Relaxed surfaces of NiFeSb6 (Pn-3)

Miller indices refer to the conventional cell with roughly a = 9.1 Å. A slab's termination, or an adsorbate's site, needn't be the most stable one. Unless it was free, the lattice is the bulk crystal's, which may come from another functional.

A (100) slab (8 Fe, 8 Ni and 48 Sb atoms), relaxed in r2SCAN with the first 32 atoms held:
64
Lattice="9.0965 0 0 0 9.0965 0 0 0 31.0666" pbc="T T F"
Sb 3.046 1.439 11.688
Sb 6.05 7.658 11.688
Sb 6.05 1.439 11.753
Sb 3.046 7.658 11.753
Sb 9.064 3.046 13.159
Sb 5.987 4.516 13.223
Sb 3.109 4.581 13.223
Sb 0.032 6.05 13.159
Ni 2.274 2.274 13.995
Fe 6.822 2.274 13.995
Fe 2.274 6.822 13.995
Ni 6.822 6.822 13.995
Sb 7.658 0.032 14.767
Sb 4.581 1.502 14.83
Sb 4.516 7.594 14.83
Sb 1.439 9.064 14.767
Sb 7.594 3.109 16.237
Sb 1.502 5.987 16.237
Sb 1.502 3.109 16.301
Sb 7.594 5.987 16.301
Sb 4.516 1.502 17.708
Sb 4.581 7.594 17.708
Sb 1.439 0.032 17.771
Sb 7.658 9.064 17.771
Fe 2.274 2.274 18.543
Ni 6.822 2.274 18.543
Ni 2.274 6.822 18.543
Fe 6.822 6.822 18.543
Sb 3.109 4.516 19.315
Sb 5.987 4.581 19.315
Sb 0.032 3.046 19.378
Sb 9.064 6.05 19.378
Sb 7.531 2.896 7.099
Sb 1.565 6.2 7.099
Sb 1.345 3.289 7.279
Sb 7.752 5.808 7.279
Sb 4.519 1.433 8.637
Sb 4.578 7.663 8.637
Sb 1.36 0.026 9.031
Sb 7.737 9.071 9.031
Fe 2.274 2.296 9.373
Fe 6.823 6.801 9.373
Ni 6.815 2.265 9.487
Ni 2.282 6.832 9.487
Sb 0.021 3.07 10.241
Sb 3.111 4.522 10.195
Sb 5.986 4.574 10.195
Sb 9.076 6.026 10.241
Sb 3.081 1.423 20.723
Sb 6.016 7.673 20.723
Sb 6.019 1.444 20.798
Sb 3.078 7.652 20.798
Sb 5.993 4.524 22.339
Sb 3.104 4.572 22.339
Sb 9.066 3.074 22.363
Sb 0.031 6.023 22.363
Ni 2.321 2.217 22.931
Ni 6.775 6.88 22.931
Fe 6.747 2.207 22.988
Fe 2.35 6.889 22.988
Sb 7.703 0.016 23.509
Sb 1.394 9.081 23.509
Sb 4.553 1.493 23.851
Sb 4.543 7.603 23.851

A (100) slab (8 Fe, 8 Ni and 48 Sb atoms), relaxed in r2SCAN:
64
Lattice="9.0965 0 0 0 9.0965 0 0 0 32.5378" pbc="T T F"
Sb 7.743 6.936 7.029
Sb 1.655 7.053 7.045
Sb 4.503 1.504 8.612
Sb 4.542 7.62 8.748
Sb 7.666 0.031 8.836
Sb 1.372 0.036 8.917
Fe 6.797 6.808 9.387
Fe 2.331 2.202 9.544
Ni 6.741 2.201 9.572
Ni 2.274 6.831 9.562
Sb 0.013 3.056 10.128
Sb 3.093 4.49 10.204
Sb 5.982 4.541 10.163
Sb 9.056 6.005 10.186
Sb 3.062 1.437 11.746
Sb 6.05 7.636 11.681
Sb 6 1.415 11.812
Sb 3.051 7.667 11.794
Sb 9.058 3.038 13.072
Sb 0.024 6.035 13.109
Sb 5.992 4.514 13.193
Sb 3.105 4.577 13.219
Ni 2.259 2.28 14.006
Fe 6.825 2.274 13.995
Fe 2.261 6.815 14.006
Ni 6.826 6.812 13.996
Sb 7.655 0.031 14.765
Sb 4.577 1.508 14.846
Sb 4.513 7.586 14.827
Sb 1.431 9.062 14.771
Sb 7.599 3.11 16.229
Sb 1.487 5.986 16.238
Sb 1.487 3.111 16.3
Sb 7.599 5.987 16.309
Sb 4.513 1.511 17.711
Sb 4.577 7.588 17.692
Sb 1.431 0.034 17.767
Sb 7.655 9.066 17.773
Fe 2.261 2.282 18.532
Ni 6.826 2.284 18.542
Ni 2.259 6.817 18.532
Fe 6.825 6.822 18.543
Sb 3.105 4.52 19.319
Sb 5.992 4.582 19.345
Sb 0.024 3.061 19.428
Sb 9.058 6.059 19.466
Sb 3.051 1.429 20.744
Sb 6 7.682 20.725
Sb 3.062 7.66 20.792
Sb 6.05 1.46 20.857
Sb 3.093 4.607 22.334
Sb 9.056 3.091 22.351
Sb 5.982 4.556 22.375
Sb 0.013 6.04 22.41
Ni 2.274 2.266 22.976
Fe 2.331 6.894 22.994
Ni 6.741 6.895 22.966
Fe 6.797 2.289 23.151
Sb 1.372 9.06 23.621
Sb 7.666 9.066 23.702
Sb 4.542 1.476 23.79
Sb 4.503 7.592 23.926
Sb 1.655 2.044 25.493
Sb 7.743 2.16 25.508

A (110) slab (8 Fe, 8 Ni and 48 Sb atoms), relaxed in r2SCAN with the first 22 atoms held:
64
Lattice="9.0965 0 0 0 12.8644 0 0 0 26.1499" pbc="T T F"
Sb 4.581 1.137 11.448
Sb 9.064 7.569 11.448
Ni 2.274 0 11.493
Fe 6.822 0 11.493
Sb 4.581 5.296 11.537
Ni 2.274 6.432 11.493
Fe 6.822 6.432 11.493
Sb 9.064 11.728 11.537
Sb 7.658 2.131 12.532
Sb 5.987 8.563 12.532
Sb 1.439 2.177 12.578
Sb 3.109 8.609 12.578
Sb 4.516 3.261 13.572
Sb 0.032 9.693 13.572
Sb 1.502 5.392 13.714
Sb 7.594 5.438 13.668
Sb 3.046 11.824 13.714
Sb 6.05 11.87 13.668
Fe 2.274 3.216 14.709
Ni 6.822 3.216 14.709
Fe 2.274 9.648 14.709
Ni 6.822 9.648 14.709
Sb 3.121 5.277 7.178
Sb 6.067 5.266 7.169
Sb 1.427 11.709 7.178
Sb 7.578 11.698 7.169
Sb 9.048 3.271 7.491
Sb 4.597 9.703 7.491
Fe 2.16 3.284 8.368
Fe 2.389 9.716 8.368
Ni 6.856 3.233 8.472
Ni 6.789 9.666 8.472
Sb 1.507 0.949 9.183
Sb 7.579 0.87 9.222
Sb 6.066 7.302 9.222
Sb 3.041 7.381 9.183
Sb 4.498 3.17 9.309
Sb 0.051 9.602 9.309
Sb 1.44 4.275 10.469
Sb 7.692 4.326 10.527
Sb 3.108 10.707 10.469
Sb 5.953 10.758 10.527
Sb 6.039 1.018 15.734
Sb 3.103 1.083 15.669
Sb 1.446 7.515 15.669
Sb 7.605 7.45 15.734
Sb 0.036 3.067 15.901
Sb 4.513 9.499 15.901
Sb 3.121 4.201 16.865
Sb 1.428 10.634 16.865
Sb 6.005 4.217 16.956
Sb 7.639 10.65 16.956
Sb 9.05 0.767 17.678
Ni 2.24 6.397 17.705
Sb 4.595 7.199 17.678
Ni 2.308 12.829 17.705
Fe 6.893 6.416 17.802
Fe 6.752 12.848 17.802
Sb 9.09 5.306 17.913
Sb 4.555 11.738 17.913
Sb 3.023 2.069 18.895
Sb 1.525 8.501 18.895
Sb 5.926 2.044 18.968
Sb 7.719 8.476 18.968

A (301) slab (16 Fe, 16 Ni and 96 Sb atoms), relaxed in r2SCAN:
128
Lattice="9.0965 0 0 0 28.7657 0 0 0 27.8595" pbc="T T F"
Sb 9.065 5.674 7.345
Fe 2.143 5.769 8.32
Ni 6.942 5.795 8.434
Sb 7.564 1.288 9.044
Sb 1.414 1.362 9.046
Sb 4.541 6.22 9.018
Sb 0.007 11.124 9.092
Sb 6.124 15.764 9.072
Sb 3.192 15.916 9.182
Sb 4.574 25.45 9.153
Sb 1.471 7.723 9.617
Sb 7.703 7.816 9.603
Ni 2.242 10.122 9.749
Fe 6.908 10.169 9.683
Sb 3.058 22.051 9.778
Sb 5.968 22.065 9.756
Fe 6.749 24.453 9.785
Sb 4.594 9.092 9.867
Sb 5.923 12.386 9.86
Ni 2.344 24.496 9.87
Sb 7.707 26.722 9.898
Sb 1.388 26.773 9.89
Sb 1.463 4.135 10.004
Sb 3.165 12.388 9.958
Sb 7.603 4.041 10.05
Sb 0.027 13.89 10.059
Sb 5.922 18.524 10.118
Sb 3.003 18.692 10.083
Sb 4.534 28.204 10.149
Sb 9.071 23.818 10.258
Fe 2.292 0 11.019
Fe 2.263 14.435 10.984
Ni 6.842 14.38 11.115
Ni 6.825 28.717 11.143
Sb 4.576 5.331 11.775
Sb 9.07 19.763 11.817
Sb 0.041 0.539 12.049
Sb 7.604 10.175 12.017
Sb 4.527 14.928 12.044
Sb 1.437 10.18 12.098
Sb 6.023 24.479 12.118
Sb 3.129 24.46 12.211
Ni 2.273 4.312 12.443
Fe 6.821 4.302 12.424
Sb 1.445 6.743 12.429
Sb 7.654 6.68 12.376
Fe 6.849 18.717 12.43
Sb 3.114 1.896 12.482
Sb 5.989 1.937 12.512
Sb 1.445 16.302 12.484
Sb 7.673 16.343 12.501
Ni 2.263 18.713 12.522
Sb 5.996 21.074 12.511
Sb 3.102 21.123 12.561
Sb 4.514 8.214 12.671
Sb 1.44 12.927 12.92
Sb 0.034 22.597 12.881
Sb 7.615 12.868 13.033
Sb 4.576 17.728 13.008
Sb 3.053 27.263 12.966
Sb 9.068 3.346 13.051
Sb 6.037 27.206 13.061
Fe 2.284 8.646 13.844
Ni 6.815 8.634 13.849
Fe 2.284 22.996 14.016
Ni 6.815 23.009 14.01
Sb 6.037 4.436 14.799
Sb 7.615 18.774 14.826
Sb 9.068 28.296 14.808
Sb 3.053 4.379 14.894
Sb 4.576 13.914 14.852
Sb 1.44 18.715 14.94
Sb 0.034 9.046 14.978
Sb 4.514 23.428 15.189
Sb 5.989 0.939 15.348
Sb 3.102 10.52 15.298
Sb 5.996 10.568 15.348
Ni 2.263 12.929 15.337
Sb 3.114 0.981 15.378
Fe 6.849 12.926 15.429
Sb 1.445 15.341 15.375
Sb 7.673 15.299 15.359
Sb 1.445 24.899 15.431
Ni 2.273 27.33 15.416
Fe 6.821 27.34 15.435
Sb 7.654 24.963 15.483
Sb 3.129 7.182 15.648
Sb 6.023 7.164 15.741
Sb 0.041 2.337 15.81
Sb 4.527 16.715 15.815
Sb 1.437 21.463 15.761
Sb 7.604 21.467 15.842
Sb 9.07 11.879 16.042
Sb 4.576 26.311 16.085
Ni 6.825 2.925 16.717
Ni 6.842 17.262 16.745
Fe 2.292 2.876 16.84
Fe 2.263 17.208 16.875
Sb 9.071 7.824 17.601
Sb 4.534 3.438 17.71
Sb 5.922 13.118 17.741
Sb 3.003 12.95 17.777
Sb 0.027 17.752 17.801
Sb 7.603 27.601 17.809
Sb 3.165 19.254 17.902
Sb 1.463 27.507 17.856
Sb 1.388 4.87 17.97
Sb 7.707 4.921 17.961
Ni 2.344 7.146 17.99
Sb 5.923 19.256 17.999
Sb 4.594 22.551 17.993
Fe 6.749 7.19 18.075
Sb 3.058 9.591 18.082
Sb 5.968 9.578 18.104
Ni 2.242 21.52 18.111
Fe 6.908 21.474 18.177
Sb 1.471 23.92 18.242
Sb 7.703 23.826 18.256
Sb 4.574 6.192 18.706
Sb 3.192 15.727 18.677
Sb 1.414 1.514 18.813
Sb 7.564 1.589 18.815
Sb 6.124 15.878 18.787
Sb 0.007 20.518 18.767
Sb 4.541 25.422 18.842
Ni 6.942 25.847 19.425
Fe 2.143 25.873 19.54
Sb 9.065 25.968 20.515

A (201) slab (12 Fe, 12 Ni and 72 Sb atoms), relaxed in r2SCAN with the first 39 atoms held:
96
Lattice="9.0965 0 0 0 20.3405 0 0 0 27.232" pbc="T T F"
Sb 4.516 6.802 11.208
Sb 4.516 13.538 11.359
Sb 1.502 11.472 11.898
Sb 9.064 18.353 11.899
Sb 7.594 11.443 11.956
Sb 1.439 14.881 11.959
Sb 7.658 14.939 11.988
Fe 2.274 7.119 12.3
Ni 6.822 7.119 12.3
Ni 2.274 17.289 12.3
Fe 6.822 17.289 12.3
Sb 6.05 2.796 12.645
Sb 5.987 19.64 12.613
Sb 3.109 19.698 12.642
Sb 3.046 2.767 12.703
Sb 4.581 16.225 12.702
Sb 0.032 0.7 13.242
Sb 0.032 7.436 13.393
Sb 3.046 5.369 13.932
Sb 4.581 12.251 13.933
Sb 6.05 5.341 13.99
Sb 3.109 8.779 13.993
Sb 5.987 8.837 14.022
Fe 2.274 1.017 14.335
Ni 6.822 1.017 14.335
Ni 2.274 11.187 14.335
Fe 6.822 11.187 14.335
Sb 7.658 13.538 14.647
Sb 9.064 10.123 14.736
Sb 1.439 13.595 14.676
Sb 1.502 17.005 14.737
Sb 7.594 17.034 14.679
Sb 4.516 14.938 15.276
Sb 4.516 1.334 15.427
Sb 1.439 2.677 16.028
Sb 9.064 6.149 15.967
Sb 1.502 19.608 15.966
Sb 7.594 19.579 16.024
Sb 7.658 2.735 16.056
Sb 4.579 19.356 7.451
Sb 9.085 10.236 7.889
Sb 1.533 6.812 7.978
Sb 7.731 6.85 7.986
Ni 2.229 9.203 8.429
Fe 6.888 9.173 8.354
Sb 6.082 14.837 8.447
Fe 2.388 19.304 8.422
Sb 3.136 14.883 8.469
Ni 6.718 19.316 8.54
Sb 4.582 8.429 8.776
Sb 5.95 11.403 8.779
Sb 3.18 11.451 8.799
Sb 0.031 12.826 9.254
Sb 0.015 19.65 9.281
Sb 4.54 4.096 9.863
Sb 6.039 17.374 9.905
Sb 3.075 17.461 9.859
Sb 3.078 0.701 9.981
Sb 5.948 0.781 9.995
Fe 2.272 13.242 10.224
Fe 6.751 3.098 10.349
Ni 6.818 13.2 10.306
Ni 2.299 3.07 10.375
Sb 9.056 2.028 10.538
Sb 1.45 5.44 10.586
Sb 7.668 5.395 10.57
Sb 7.622 8.854 10.648
Sb 1.438 8.818 10.717
Ni 2.273 5.059 16.331
Ni 6.822 15.282 16.336
Fe 6.803 5.041 16.388
Fe 2.269 15.252 16.418
Sb 3.11 7.421 16.644
Sb 5.955 7.361 16.618
Sb 4.582 3.969 16.829
Sb 3.062 10.989 16.809
Sb 6.074 11.046 16.755
Sb 0.057 8.868 17.402
Sb 0.03 15.657 17.401
Sb 3.17 17.032 17.878
Sb 5.95 17.078 17.892
Sb 4.592 20.05 17.892
Sb 3.16 13.565 18.125
Ni 6.792 9.043 18.219
Sb 6.105 13.6 18.165
Fe 2.401 9.022 18.32
Ni 2.237 19.296 18.268
Fe 6.892 19.318 18.33
Sb 7.693 1.337 18.649
Sb 1.506 1.374 18.669
Sb 7.757 4.927 18.736
Sb 1.595 4.802 18.795
Sb 9.082 18.239 18.794
Sb 4.597 9.349 19.163
Sb 1.453 7.467 20.021
Sb 7.62 7.504 20.047

A (100) slab (16 Fe, 16 Ni and 96 Sb atoms), relaxed in r2SCAN:
128
Lattice="9.0965 0 0 0 18.1931 0 0 0 32.5378" pbc="T T F"
Sb 7.427 12.087 7.131
Sb 1.669 15.203 7.131
Sb 1.244 12.293 7.314
Sb 7.853 14.996 7.314
Sb 3.071 0.045 8.559
Sb 6.025 9.052 8.559
Sb 6.036 0.002 8.695
Sb 3.06 9.095 8.695
Sb 4.544 3.149 9.038
Sb 4.552 5.948 9.038
Sb 4.514 12.273 9.043
Sb 4.582 15.017 9.043
Fe 2.246 11.348 9.396
Fe 6.85 15.941 9.396
Fe 2.358 2.191 9.527
Fe 6.739 6.906 9.527
Ni 6.799 11.362 9.513
Ni 2.297 15.928 9.513
Ni 6.768 2.216 9.591
Ni 2.329 6.881 9.591
Sb 1.477 4.517 10.05
Sb 7.619 4.58 10.05
Sb 0.033 1.465 10.158
Sb 9.063 7.632 10.158
Sb 0.009 10.51 10.222
Sb 9.087 16.78 10.222
Sb 1.478 13.622 10.262
Sb 7.618 13.667 10.262
Sb 3.098 1.425 11.717
Sb 5.998 7.671 11.717
Sb 3.087 10.607 11.712
Sb 6.01 16.683 11.712
Sb 5.957 1.446 11.802
Sb 3.14 7.651 11.802
Sb 5.976 10.614 11.797
Sb 3.12 16.675 11.797
Sb 7.586 4.519 13
Sb 1.511 4.578 13
Sb 9.066 1.455 13.184
Sb 0.03 7.641 13.184
Sb 9.058 10.529 13.241
Sb 7.603 13.619 13.185
Sb 1.493 13.671 13.185
Sb 0.039 16.76 13.241
Ni 2.269 2.279 13.971
Fe 6.828 2.283 13.97
Fe 2.269 6.813 13.97
Ni 6.827 6.818 13.971
Ni 2.261 11.381 14.028
Fe 6.82 11.38 14.024
Fe 2.276 15.909 14.024
Ni 6.836 15.908 14.028
Sb 4.58 3.114 14.739
Sb 4.516 5.983 14.739
Sb 6.071 0.034 14.836
Sb 3.025 9.062 14.836
Sb 6.044 9.127 14.835
Sb 4.576 12.206 14.796
Sb 4.521 15.083 14.796
Sb 3.053 18.162 14.835
Sb 7.662 3.072 16.193
Sb 1.434 6.025 16.193
Sb 1.442 3.041 16.265
Sb 7.655 6.055 16.265
Sb 7.655 12.138 16.273
Sb 1.434 12.168 16.345
Sb 7.662 15.121 16.345
Sb 1.442 15.152 16.273
Sb 3.053 0.031 17.703
Sb 4.521 3.11 17.741
Sb 4.576 5.987 17.741
Sb 3.025 9.131 17.701
Sb 6.044 9.066 17.703
Sb 6.071 18.159 17.701
Sb 4.516 12.21 17.799
Sb 4.58 15.079 17.799
Fe 2.276 2.284 18.514
Ni 6.836 2.285 18.51
Ni 2.261 6.812 18.51
Fe 6.82 6.813 18.514
Fe 2.269 11.38 18.568
Ni 6.827 11.375 18.567
Ni 2.269 15.914 18.567
Fe 6.828 15.91 18.568
Sb 0.039 1.433 19.297
Sb 9.058 7.664 19.297
Sb 1.493 4.522 19.353
Sb 7.603 4.574 19.353
Sb 0.03 10.552 19.354
Sb 9.066 16.738 19.354
Sb 1.511 13.615 19.537
Sb 7.586 13.674 19.537
Sb 3.12 1.518 20.741
Sb 5.976 7.579 20.741
Sb 3.14 10.542 20.736
Sb 5.957 16.747 20.736
Sb 6.01 1.511 20.826
Sb 3.087 7.586 20.826
Sb 5.998 10.522 20.821
Sb 3.098 16.768 20.821
Sb 9.087 1.413 22.316
Sb 7.618 4.526 22.276
Sb 1.478 4.571 22.276
Sb 0.009 7.683 22.316
Sb 9.063 10.561 22.38
Sb 0.033 16.728 22.38
Sb 7.619 13.613 22.488
Sb 1.477 13.676 22.488
Ni 2.329 11.312 22.946
Ni 6.768 15.977 22.946
Ni 2.297 2.265 23.025
Ni 6.799 6.831 23.025
Fe 6.739 11.287 23.011
Fe 2.358 16.002 23.011
Fe 6.85 2.252 23.142
Fe 2.246 6.845 23.142
Sb 4.582 3.176 23.495
Sb 4.514 5.92 23.495
Sb 4.552 12.245 23.5
Sb 4.544 15.044 23.5
Sb 3.06 9.099 23.843
Sb 6.036 18.191 23.843
Sb 6.025 9.141 23.978
Sb 3.071 18.149 23.978
Sb 7.853 3.197 25.224
Sb 1.244 5.9 25.224
Sb 1.669 2.99 25.406
Sb 7.427 6.107 25.406
